Relaxed structures: Pbam PbZrO3(100) on Fddd Sc2Te3(001)

1 cell of PbZrO3(100) on 2 of Sc2Te3(001), with [001] along [100]; the film is strained by +0.8% and −1.0% in the plane and +0.3% along its normal. The learned potential PET-MAD placed the film on the substrate, for up to three pairs of terminations. DFT then relaxed up to 6 Å on each side of the interface, with the rest of the substrate held and the rest of the film rigid, and the same atoms of each slab alone.

The interface (84 O, 28 Pb, 32 Sc, 48 Te and 28 Zr atoms), relaxed in r2SCAN+rVV10:
220
Lattice="-4.7678 6.7459 0 -9.5447 -6.7459 0 0 0 60.48" pbc="T T F"
Te -9.681 -1.777 7.198
Te -2.524 -1.777 7.198
Te -11.783 1.778 7.202
Te -4.627 1.778 7.202
Sc -11.927 -3.367 7.747
Sc -4.771 -3.367 7.747
Sc -8.351 -3.371 9.245
Sc -10.735 0.004 9.245
Sc -3.579 0.004 9.245
Sc -5.963 3.374 9.245
Te -13.184 -1.579 9.453
Te -6.028 -1.579 9.453
Te -8.289 1.582 9.452
Te -1.132 1.582 9.452
Te -7.147 -5.038 11.369
Sc -11.928 -3.37 11.439
Sc -4.771 -3.37 11.439
Te -9.549 -1.707 11.369
Te -4.759 1.708 11.369
Te -7.16 5.039 11.369
Te -5.963 -1.687 13.447
Te -8.349 1.687 13.447
Te -1.193 1.687 13.447
Te -3.575 5.059 13.447
Sc -8.351 -3.373 13.475
Sc -5.962 3.373 13.475
Sc -4.772 -3.373 15.494
Te -9.56 -1.661 15.504
Te -2.404 -1.661 15.504
Sc -7.156 0 15.514
Sc 0 0 15.514
Te -11.909 1.661 15.504
Te -4.752 1.661 15.504
Sc -2.384 3.373 15.494
Sc -8.351 -3.373 17.533
Sc -5.962 3.373 17.533
Te -5.965 -1.685 17.561
Te -8.348 1.685 17.561
Te -1.192 1.685 17.561
Te -3.576 5.061 17.561
Te -7.159 -5.058 19.628
Te -9.542 -1.688 19.628
Te -4.771 1.688 19.628
Te -7.154 5.058 19.628
Sc -7.156 0 19.656
Sc 0 0 19.656
Sc -8.351 -3.373 21.676
Te -5.947 -1.711 21.685
Sc -10.734 0 21.695
Sc -3.578 0 21.695
Te -8.366 1.711 21.685
Te -1.21 1.712 21.685
Sc -5.962 3.373 21.676
Te -3.558 5.034 21.685
Te -9.543 -1.686 23.742
Te -2.387 -1.686 23.742
Sc -7.156 0 23.714
Sc 0 0 23.714
Te -11.925 1.686 23.742
Te -4.769 1.686 23.742
Te -8.418 1.711 25.733
Te -5.974 -1.649 25.779
Sc -10.771 -0.026 25.753
Sc -3.571 0.003 25.842
Te -1.205 1.673 25.828
Te -3.579 5.043 25.824
Te -7.017 4.782 27.666
Te -7.242 -4.974 27.771
Sc -4.831 -3.344 27.821
Te -9.506 -1.744 27.776
Sc -7.153 0.113 27.789
Sc -0.026 -0.016 27.891
Sc -2.375 3.271 27.984
Te -4.665 1.552 28.062
Sc -10.75 0.01 29.51
Te -6.045 -1.571 29.789
Sc -3.27 -0.587 29.873
Te -8.532 1.685 29.891
Te -12.989 -1.58 29.955
Te -1.267 1.527 30.017
O -3.393 -1.497 31.583
O -6.15 1.546 32.164
Zr -7.353 3.218 32.417
Zr -5.091 -0.14 32.515
Pb -6.494 -3.777 32.598
Pb -3.577 3.209 32.629
O -6.096 -1.373 33.545
O -8.788 2.62 33.51
O -6.16 4.024 33.697
O -3.825 0.625 33.766
O -11.35 -4.002 33.908
O -8.215 -3.209 33.903
O -13.023 -1.675 33.88
O -11.251 1.109 33.877
Pb -11.074 -2.022 35.035
Pb -8.374 -5.15 35.128
O -8.549 -0.196 35.076
Zr -9.763 1.435 35.249
Zr -2.563 1.401 35.244
Zr -5.003 4.873 35.222
Zr -7.422 -1.887 35.271
O -1.084 -0.01 35.367
O -5.902 -3.391 35.487
Pb -6.255 1.432 35.502
Pb -4.025 -2.077 35.568
O -4.193 2.859 35.57
O -8.261 2.36 36.447
O -6.043 -0.787 36.453
O -11.167 -4.114 36.744
O -13.093 -1.376 36.733
O -10.995 0.778 36.748
O -8.439 -2.85 36.761
O -6.236 4.336 36.846
O -3.473 0.436 36.868
O -5.952 1.625 37.89
Pb -3.813 3.134 37.862
O -4.092 -2.121 38.046
Pb -1.51 -0.312 37.999
Zr -9.75 -3.591 38.145
Zr -12.139 -0.213 38.141
Zr -4.978 -0.22 38.229
Zr -7.364 3.159 38.232
O -8.864 -5.495 38.327
Pb -8.525 -0.199 38.426
Pb -6.202 -3.601 38.473
O -10.66 -1.703 38.482
O -6.439 -0.939 39.473
O -8.515 2.014 39.479
O -8.326 -3.078 39.657
O -3.699 0.485 39.663
O -11.179 0.947 39.663
O -6.265 4.127 39.662
O -10.991 -4.144 39.844
O -13.072 -1.191 39.848
Pb -8.545 -5.273 40.85
O -8.85 -0.428 40.838
Pb -10.991 -1.926 40.898
O -5.878 -3.382 40.99
Zr -2.599 1.455 41.091
Zr -4.987 4.834 41.095
Zr -7.374 -1.916 41.181
Zr -9.761 1.463 41.179
O -1.104 -0.01 41.277
Pb -3.773 -1.902 41.423
Pb -6.215 1.445 41.374
O -4.078 2.943 41.434
O -6.215 -0.773 42.425
O -8.299 2.185 42.423
O -8.467 -2.889 42.611
O -3.554 0.297 42.616
O -11.037 0.753 42.611
O -6.409 4.325 42.61
O -11.208 -4.311 42.797
O -13.286 -1.361 42.792
Pb -1.428 -0.233 43.801
O -5.89 1.669 43.786
Pb -3.746 3.168 43.846
O -4.092 -2.121 43.945
Zr -9.75 -3.591 44.044
Zr -12.139 -0.213 44.04
Zr -4.978 -0.22 44.129
Zr -7.364 3.159 44.132
O -8.864 -5.495 44.227
Pb -8.525 -0.199 44.326
Pb -6.202 -3.601 44.372
O -10.66 -1.703 44.382
O -6.439 -0.939 45.372
O -8.515 2.014 45.379
O -8.326 -3.078 45.557
O -3.699 0.485 45.563
O -11.179 0.947 45.562
O -6.265 4.127 45.562
O -10.991 -4.144 45.744
O -13.072 -1.191 45.748
Pb -8.545 -5.273 46.749
O -8.85 -0.428 46.737
Pb -10.991 -1.926 46.797
O -5.878 -3.382 46.889
Zr -2.599 1.455 46.991
Zr -4.987 4.834 46.994
Zr -7.374 -1.916 47.08
Zr -9.761 1.463 47.078
O -1.104 -0.01 47.177
Pb -3.773 -1.902 47.322
Pb -6.215 1.445 47.273
O -4.078 2.943 47.333
O -3.675 0.265 48.409
O -11.116 0.783 48.447
O -6.468 4.212 48.406
O -8.457 -2.968 48.455
O -6.357 -0.781 48.452
O -8.355 2.035 48.46
O -1.672 2.281 48.734
O -3.898 5.435 48.731
Pb -1.219 -0.088 49.646
O -5.785 1.738 49.575
Pb -3.74 3.183 49.717
O -4.064 -2.103 49.877
O -8.907 -5.525 50.018
Zr -9.763 -3.524 49.961
O -10.825 -1.821 49.998
Zr -12.075 -0.249 49.961
Zr -4.955 -0.237 49.982
Zr -7.37 3.182 49.987
Pb -6.354 -3.705 50.159
Pb -8.461 -0.141 50.242
O -8.255 -3.2 51.327
O -11.265 1.068 51.321
O -6.476 -0.482 51.352
O -8.108 1.834 51.359
O -3.882 0.665 51.536
O -6.159 3.889 51.536
O -10.886 -4.396 51.639
O -13.268 -1.024 51.64
Pb -8.42 -5.181 52.451
Pb -6.4 1.299 52.658
Zr -2.604 1.472 52.754
Zr -4.972 4.825 52.755
O -1.382 -0.211 53.269
O -3.878 3.081 53.327

The strained slab of Pbam PbZrO3(100) alone (84 O, 28 Pb and 28 Zr atoms), relaxed in r2SCAN+rVV10:
140
Lattice="-4.7678 6.7459 0 -9.5447 -6.7459 0 0 0 34.56" pbc="T T F"
O -6.125 1.526 6.548
O -3.825 -1.907 6.598
Zr -5.014 -0.208 7.118
Zr -7.389 3.151 7.118
Pb -3.64 3.286 7.274
Pb -6.348 -3.689 7.433
O -6.251 -1.122 8.231
O -8.662 2.292 8.232
O -3.861 0.738 8.365
O -6.111 3.923 8.364
O -11.437 -3.961 8.531
O -13.074 -1.645 8.531
O -8.255 -3.191 8.578
O -11.283 1.094 8.579
Pb -11.11 -1.992 9.688
Pb -8.404 -5.141 9.78
O -5.857 -3.341 9.867
Zr -7.453 -1.872 9.927
O -8.665 -0.268 9.899
Zr -9.772 1.41 9.929
Zr -2.601 1.433 9.896
Zr -5.04 4.881 9.896
O -1.157 -0.019 9.991
Pb -6.27 1.425 10.144
Pb -4.016 -2.04 10.235
O -4.224 2.87 10.26
O -6.042 -0.825 11.126
O -8.312 2.389 11.128
O -11.176 -4.103 11.386
O -8.39 -2.91 11.445
O -13.116 -1.357 11.383
O -11.064 0.872 11.444
O -3.503 0.453 11.518
O -6.26 4.357 11.519
O -5.978 1.63 12.547
Pb -3.839 3.143 12.532
O -4.111 -2.109 12.712
Pb -1.538 -0.287 12.667
Zr -9.77 -3.579 12.811
Zr -12.159 -0.202 12.807
Zr -4.998 -0.208 12.896
Zr -7.384 3.171 12.898
O -8.884 -5.483 12.993
Pb -6.222 -3.589 13.139
O -10.68 -1.691 13.148
Pb -8.544 -0.187 13.092
O -6.458 -0.927 14.139
O -8.534 2.025 14.145
O -8.346 -3.066 14.323
O -3.718 0.497 14.329
O -11.198 0.959 14.329
O -6.285 4.138 14.328
O -11.011 -4.133 14.511
O -13.092 -1.179 14.514
Pb -8.564 -5.261 15.516
O -8.87 -0.417 15.504
Pb -11.011 -1.914 15.564
O -5.898 -3.371 15.656
Zr -7.393 -1.904 15.847
Zr -9.78 1.475 15.845
Zr -2.619 1.467 15.758
Zr -5.006 4.846 15.761
O -1.123 0.002 15.943
Pb -6.234 1.457 16.04
Pb -3.792 -1.89 16.089
O -4.098 2.955 16.1
O -6.234 -0.761 17.091
O -8.319 2.197 17.089
O -8.487 -2.877 17.277
O -3.574 0.309 17.282
O -11.056 0.765 17.277
O -6.428 4.336 17.276
O -11.227 -4.3 17.463
O -13.305 -1.349 17.458
Pb -1.448 -0.221 18.467
O -5.91 1.68 18.452
Pb -3.766 3.18 18.512
O -4.111 -2.109 18.611
Zr -9.77 -3.579 18.71
Zr -12.159 -0.202 18.706
Zr -4.998 -0.208 18.795
Zr -7.384 3.171 18.798
O -8.884 -5.483 18.893
Pb -6.222 -3.589 19.038
O -10.68 -1.691 19.048
Pb -8.544 -0.187 18.992
O -6.458 -0.927 20.038
O -8.534 2.025 20.045
O -8.346 -3.066 20.223
O -3.718 0.497 20.229
O -11.198 0.959 20.228
O -6.285 4.138 20.228
O -11.011 -4.133 20.41
O -13.092 -1.179 20.414
Pb -8.564 -5.261 21.415
O -8.87 -0.417 21.403
Pb -11.011 -1.914 21.463
O -5.898 -3.371 21.555
Zr -7.393 -1.904 21.746
Zr -9.78 1.475 21.744
Zr -2.619 1.467 21.657
Zr -5.006 4.846 21.661
O -1.123 0.002 21.843
Pb -6.234 1.457 21.94
Pb -3.792 -1.89 21.988
O -4.098 2.955 22
O -8.477 -2.956 23.121
O -6.377 -0.769 23.118
O -3.694 0.277 23.075
O -11.135 0.795 23.113
O -8.374 2.047 23.126
O -6.488 4.224 23.072
O -1.691 2.293 23.4
O -3.918 5.447 23.398
O -5.804 1.75 24.241
Pb -1.239 -0.076 24.312
Pb -3.76 3.195 24.384
O -4.083 -2.092 24.543
Zr -9.782 -3.513 24.628
Zr -12.095 -0.237 24.627
Zr -4.974 -0.225 24.648
O -8.926 -5.514 24.684
O -10.844 -1.809 24.664
Zr -7.39 3.194 24.653
Pb -6.374 -3.693 24.825
Pb -8.481 -0.129 24.909
O -8.275 -3.188 25.993
O -6.496 -0.471 26.018
O -11.284 1.08 25.987
O -8.127 1.846 26.026
O -3.902 0.676 26.202
O -6.178 3.901 26.202
O -10.906 -4.384 26.305
O -13.287 -1.012 26.306
Pb -8.439 -5.169 27.117
Pb -6.42 1.311 27.324
Zr -2.623 1.483 27.42
Zr -4.992 4.837 27.421
O -1.401 -0.199 27.935
O -3.898 3.093 27.993

The interface (84 O, 28 Pb, 32 Sc, 48 Te and 28 Zr atoms), relaxed in r2SCAN+rVV10:
220
Lattice="-4.7678 6.7459 0 -9.5447 -6.7459 0 0 0 60.48" pbc="T T F"
Te -9.681 -1.777 7.069
Te -2.524 -1.777 7.069
Te -11.783 1.778 7.074
Te -4.627 1.778 7.074
Sc -11.927 -3.367 7.619
Sc -4.771 -3.367 7.619
Sc -8.351 -3.371 9.117
Sc -10.735 0.004 9.116
Sc -3.579 0.004 9.116
Sc -5.963 3.374 9.117
Te -13.184 -1.579 9.324
Te -6.028 -1.579 9.324
Te -8.289 1.582 9.324
Te -1.132 1.582 9.324
Te -7.147 -5.038 11.24
Te -9.549 -1.707 11.241
Te -4.759 1.708 11.24
Te -7.16 5.039 11.241
Sc -11.928 -3.37 11.31
Sc -4.771 -3.37 11.31
Sc -8.351 -3.373 13.346
Te -5.963 -1.687 13.318
Te -8.349 1.687 13.318
Te -1.193 1.687 13.318
Sc -5.962 3.373 13.346
Te -3.575 5.059 13.318
Sc -4.772 -3.373 15.366
Te -9.56 -1.661 15.375
Te -2.404 -1.661 15.375
Sc -7.156 0 15.385
Sc 0 0 15.385
Te -11.909 1.661 15.375
Te -4.752 1.661 15.375
Sc -2.384 3.373 15.366
Sc -8.351 -3.373 17.404
Te -5.965 -1.685 17.433
Te -8.348 1.685 17.433
Te -1.192 1.685 17.433
Sc -5.962 3.373 17.404
Te -3.576 5.061 17.433
Te -7.159 -5.058 19.499
Te -9.542 -1.688 19.499
Sc -7.156 0 19.528
Sc 0 0 19.528
Te -4.771 1.688 19.499
Te -7.154 5.058 19.499
Sc -8.351 -3.373 21.547
Sc -5.962 3.373 21.547
Te -5.947 -1.711 21.556
Sc -10.734 0 21.566
Sc -3.578 0 21.566
Te -8.366 1.711 21.556
Te -1.21 1.712 21.556
Te -3.558 5.034 21.556
Te -9.543 -1.686 23.614
Te -2.387 -1.686 23.614
Sc -7.156 0 23.585
Sc 0 0 23.585
Te -11.925 1.686 23.614
Te -4.769 1.686 23.614
Sc -3.57 0.014 25.643
Te -13.113 -1.675 25.671
Te -5.942 -1.66 25.69
Sc -10.735 0.001 25.672
Te -8.345 1.677 25.669
Te -1.201 1.695 25.661
Te -7.267 -4.847 27.537
Sc -9.529 -6.723 27.734
Te -4.794 1.742 27.683
Sc -9.506 3.332 27.738
Te -7.11 5.006 27.673
Sc -11.915 -3.308 27.776
Te -9.547 -1.677 27.781
Sc -7.218 -0.004 27.764
Sc -3.544 0.024 29.452
Sc -10.909 0.308 29.556
Te -13.084 -1.624 29.753
Te -1.291 1.63 29.831
Te -8.29 1.698 29.758
Te -5.809 -1.658 29.854
O -11.136 1.093 31.26
O -8.614 -1.05 32.204
Zr -7.279 -2.457 32.377
Zr -9.746 0.553 32.64
Pb -8.869 -6.07 32.658
Pb -11.139 -2.91 32.753
O -8.29 -3.932 33.023
O -1.236 1.695 33.631
O -11.057 -0.29 33.751
O -8.934 1.838 33.843
O -3.511 4.423 33.824
O -6.229 -2.096 33.906
O -3.817 -0.242 34.019
O -6.187 3.215 34.139
Pb -1.887 -1.198 34.643
Pb -4.224 2.553 34.913
O -10.734 -2.698 35.086
O -13.358 0.606 35.059
Zr -5.102 -0.989 35.282
Zr -7.547 2.292 35.277
Zr -9.945 -4.596 35.429
Zr -12.283 -1.136 35.351
O -6.559 0.468 35.549
Pb -8.864 -1.243 35.643
Pb -6.33 -4.404 35.676
O -3.543 -2.486 35.658
O -8.566 -3.49 36.529
O -10.88 -0.391 36.659
O -3.952 4.726 36.734
O -6.067 -2.286 36.816
O -1.475 1.299 36.819
O -8.937 1.749 36.824
O -4.231 -0.108 37.047
O -6.246 2.779 37.017
Pb -3.974 -2.78 38.002
O -8.504 -0.999 37.977
Pb -6.275 0.641 38.012
O -11.384 2.038 38.15
Zr -2.73 0.568 38.249
Zr -5.119 3.945 38.245
Zr -7.503 -2.807 38.334
Zr -9.889 0.572 38.336
O -6.612 5.41 38.431
Pb -11.05 -2.786 38.53
Pb -13.495 0.558 38.577
O -3.64 2.456 38.586
O -8.964 -3.526 39.577
O -11.04 -0.573 39.584
O -6.223 -2.102 39.768
O -1.307 1.081 39.762
O -8.79 1.54 39.766
O -4.159 5.106 39.767
O -3.972 0.014 39.949
O -6.053 2.968 39.952
O -11.375 -3.015 40.942
Pb -3.972 2.233 41.002
Pb -6.293 5.632 40.954
O -13.171 0.776 41.094
Zr -5.124 -1.132 41.196
Zr -7.512 2.247 41.199
Zr -9.899 -4.503 41.285
Zr -12.286 -1.124 41.283
O -8.397 4.149 41.381
Pb -8.739 -1.142 41.478
O -6.603 0.356 41.538
Pb -11.066 2.257 41.527
O -8.74 -3.36 42.53
O -10.824 -0.402 42.527
O -6.079 -2.29 42.721
O -1.448 1.27 42.715
O -8.934 1.737 42.714
O -4.017 4.912 42.715
O -4.188 -0.153 42.901
O -6.266 2.798 42.896
O -8.415 -0.919 43.891
Pb -8.721 3.926 43.905
Pb -6.271 0.581 43.95
O -11.384 2.038 44.049
Zr -2.73 0.568 44.148
Zr -5.119 3.945 44.144
Zr -7.503 -2.807 44.233
Zr -9.889 0.572 44.236
O -6.612 5.41 44.331
Pb -11.05 -2.786 44.43
Pb -13.495 0.558 44.476
O -3.64 2.456 44.486
O -8.964 -3.526 45.476
O -11.04 -0.573 45.483
O -6.223 -2.102 45.667
O -1.307 1.081 45.661
O -8.79 1.54 45.666
O -4.159 5.106 45.666
O -3.972 0.014 45.848
O -6.053 2.968 45.852
O -11.375 -3.015 46.841
Pb -3.972 2.233 46.901
Pb -6.293 5.632 46.853
O -13.171 0.776 46.994
Zr -5.124 -1.132 47.095
Zr -7.512 2.247 47.099
Zr -9.899 -4.503 47.185
Zr -12.286 -1.124 47.182
O -8.397 4.149 47.281
Pb -8.739 -1.142 47.378
O -6.603 0.356 47.438
Pb -11.066 2.257 47.426
O -8.671 -3.376 48.34
O -10.846 -0.428 48.436
O -6.074 -2.274 48.595
O -8.934 1.732 48.575
O -4.034 4.822 48.565
O -1.366 1.284 48.73
O -4.141 -0.194 48.795
O -6.346 2.809 48.841
O -8.395 -0.895 49.688
Pb -8.735 3.862 49.725
Pb -6.313 0.579 49.787
O -11.356 2.088 49.916
Zr -5.088 3.987 50.026
Zr -7.562 -2.78 50.101
Zr -9.976 0.521 50.136
Zr -2.709 0.54 50.065
O -6.628 5.365 50.274
O -3.914 2.234 50.451
Pb -8.909 -5.777 50.551
Pb -11.172 -2.632 50.977
O -9.024 -3.581 51.187
O -10.864 -0.575 51.467
O -8.678 1.485 51.473
O -6.317 -1.996 51.564
O -1.407 0.938 51.664
O -4.229 4.856 51.673
O -3.948 -0.153 51.892
O -6.209 3.003 51.924
Pb -4.186 2.12 52.695
Pb -6.089 5.654 52.66
Zr -5.215 -1.221 52.888
Zr -7.656 2.171 52.895
O -8.746 3.896 53.424
O -6.304 0.557 53.466

The strained slab of Pbam PbZrO3(100) alone (84 O, 28 Pb and 28 Zr atoms), relaxed in r2SCAN+rVV10:
140
Lattice="-4.7678 6.7459 0 -9.5447 -6.7459 0 0 0 34.56" pbc="T T F"
O -8.627 -1.087 6.519
O -10.955 2.316 6.602
Zr -7.288 -2.701 7.118
Zr -9.718 0.685 7.124
Pb -8.806 -6.189 7.337
Pb -10.725 -2.625 7.261
Pb -3.938 2.231 8.039
O -8.746 -3.497 8.12
O -10.951 -0.415 8.149
O -1.14 1.26 8.28
O -4.026 5.271 8.296
O -8.584 1.46 8.413
O -6.241 -1.967 8.492
O -4.128 0.228 8.68
O -5.854 3.017 8.878
O -11.22 -2.902 9.46
Pb -6.03 5.296 9.493
O -13.107 0.818 9.702
Zr -9.936 -4.563 9.947
Zr -12.272 -1.116 9.93
Zr -4.992 -1.013 9.903
Zr -7.39 2.232 9.934
O -8.372 4.129 10.07
Pb -8.629 -1.135 10.229
Pb -6.255 -4.398 10.273
O -6.607 0.337 10.361
O -8.695 -3.379 11.152
O -10.851 -0.43 11.21
O -4.13 4.939 11.234
O -8.934 1.688 11.35
O -6.105 -2.285 11.367
O -1.381 1.29 11.412
O -4.177 -0.238 11.676
O -6.372 2.826 11.71
O -8.405 -0.927 12.576
Pb -8.645 3.958 12.551
Pb -6.245 0.575 12.69
O -11.353 2.046 12.711
Zr -2.699 0.576 12.81
Zr -5.088 3.953 12.806
Zr -7.472 -2.799 12.895
Zr -9.858 0.58 12.898
O -6.581 5.418 12.993
Pb -11.019 -2.778 13.092
Pb -13.464 0.566 13.138
O -3.609 2.464 13.148
O -8.933 -3.518 14.138
O -11.009 -0.565 14.145
O -6.192 -2.094 14.329
O -1.276 1.089 14.323
O -8.759 1.548 14.328
O -4.128 5.114 14.328
O -3.941 0.022 14.51
O -6.022 2.976 14.514
O -11.344 -3.007 15.503
Pb -6.262 5.64 15.515
Pb -3.941 2.241 15.563
O -13.14 0.785 15.655
Zr -9.868 -4.495 15.847
Zr -12.255 -1.116 15.845
Zr -5.093 -1.124 15.757
Zr -7.481 2.255 15.761
O -8.366 4.157 15.943
Pb -8.708 -1.134 16.04
O -6.572 0.364 16.1
Pb -11.035 2.265 16.088
O -8.709 -3.352 17.091
O -10.793 -0.394 17.088
O -6.048 -2.282 17.282
O -1.417 1.278 17.277
O -8.903 1.746 17.276
O -3.986 4.92 17.276
O -4.157 -0.145 17.463
O -6.235 2.806 17.458
O -8.384 -0.91 18.452
Pb -6.24 0.589 18.512
Pb -8.69 3.934 18.467
O -11.353 2.046 18.611
Zr -2.699 0.576 18.71
Zr -5.088 3.953 18.706
Zr -7.472 -2.799 18.794
Zr -9.858 0.58 18.797
O -6.581 5.418 18.892
Pb -11.019 -2.778 18.991
Pb -13.464 0.566 19.038
O -3.609 2.464 19.047
O -8.933 -3.518 20.038
O -11.009 -0.565 20.044
O -6.192 -2.094 20.228
O -1.276 1.089 20.223
O -8.759 1.548 20.227
O -4.128 5.114 20.228
O -3.941 0.022 20.41
O -6.022 2.976 20.413
O -11.344 -3.007 21.403
Pb -6.262 5.64 21.415
Pb -3.941 2.241 21.463
O -13.14 0.785 21.555
Zr -9.868 -4.495 21.746
Zr -12.255 -1.116 21.744
Zr -5.093 -1.124 21.657
Zr -7.481 2.255 21.66
O -8.366 4.157 21.842
Pb -8.708 -1.134 21.939
O -6.572 0.364 21.999
Pb -11.035 2.265 21.988
O -8.64 -3.368 22.901
O -10.814 -0.42 22.997
O -8.903 1.74 23.136
O -4.003 4.83 23.126
O -6.043 -2.266 23.157
O -1.335 1.292 23.292
O -4.11 -0.186 23.356
O -6.315 2.817 23.402
O -8.364 -0.887 24.249
Pb -6.282 0.587 24.348
Pb -8.704 3.87 24.287
O -11.325 2.096 24.477
Zr -2.678 0.548 24.627
Zr -5.056 3.995 24.587
Zr -7.531 -2.772 24.662
Zr -9.945 0.53 24.698
O -6.597 5.373 24.835
O -3.883 2.242 25.012
Pb -8.878 -5.769 25.113
Pb -11.141 -2.624 25.538
O -8.993 -3.573 25.748
O -10.832 -0.567 26.028
O -8.647 1.493 26.034
O -6.286 -1.988 26.125
O -1.376 0.946 26.226
O -4.198 4.864 26.234
O -3.917 -0.145 26.454
O -6.178 3.011 26.485
Pb -6.058 5.662 27.221
Pb -4.155 2.129 27.256
Zr -5.184 -1.213 27.45
Zr -7.625 2.179 27.456
O -6.272 0.565 28.027
O -8.715 3.904 27.986
